Relaxed crystal structures

GeV5O12 (Cmmm), relaxed in r2SCAN:
{"group": "Cmmm", "cell": {"a": 6.288, "b": 6.272, "c": 8.86}, "sites": [["Ge", "2a", 0, 0, 0], ["V", "4k", 0, 0, 0.3325], ["V", "2c", 0.5, 0, 0.5], ["V", "4l", 0, 0.5, 0.1632], ["O", "4g", 0.2986, 0, 0], ["O", "8o", 0.2983, 0, 0.3323], ["O", "4j", 0, 0.2018, 0.5], ["O", "8n", 0, 0.1985, 0.1623]]}

GeV4O10 (P42/mnm), relaxed in r2SCAN:
{"group": "P4_2/mnm", "cell": {"a": 4.439, "c": 14.752}, "sites": [["Ge", "2a", 0, 0, 0], ["V", "4e", 0, 0, 0.2], ["V", "4e", 0, 0, 0.402], ["O", "4f", 0.2986, 0.2986, 0], ["O", "8j", 0.2987, 0.2987, 0.1998], ["O", "8j", 0.3014, 0.3014, 0.4025]]}

GeV5O12 (Cmmm), relaxed in r2SCAN:
{"group": "Cmmm", "cell": {"a": 19.231, "b": 6.391, "c": 2.835}, "sites": [["Ge", "2a", 0, 0, 0], ["V", "4g", 0.3326, 0, 0], ["V", "4h", 0.1658, 0, 0.5], ["V", "2c", 0.5, 0, 0.5], ["O", "4g", 0.0995, 0, 0], ["O", "4g", 0.2325, 0, 0], ["O", "4g", 0.4335, 0, 0], ["O", "4j", 0, 0.1929, 0.5], ["O", "8q", 0.3327, 0.2001, 0.5]]}

Li2MgV3O8 (P4332), relaxed in r2SCAN:
{"group": "P4_332", "cell": {"a": 8.263}, "sites": [["Li", "8c", 0.0042, 0.0042, 0.0042], ["Mg", "4b", 0.625, 0.625, 0.625], ["V", "12d", 0.125, 0.3828, 0.8672], ["O", "8c", 0.3804, 0.3804, 0.3804], ["O", "24e", 0.1438, 0.8513, 0.1266]]}

GeV2O6 (Pnnm), relaxed in r2SCAN:
{"group": "Pnnm", "cell": {"a": 13.393, "b": 4.46, "c": 2.901}, "sites": [["Ge", "2a", 0, 0, 0], ["V", "4g", 0.3335, -0.0071, 0], ["O", "4g", 0.0975, 0.3087, 0], ["O", "4g", 0.4334, 0.3123, 0], ["O", "4g", 0.2331, 0.7244, 0]]}

HgV4O8 (I4/m), relaxed in r2SCAN:
{"group": "I4/m", "cell": {"a": 10.184, "c": 2.818}, "sites": [["Hg", "2b", 0, 0, 0.5], ["V", "8h", 0.3575, 0.1711, 0], ["O", "8h", 0.1582, 0.2052, 0], ["O", "8h", 0.5403, 0.1629, 0]]}
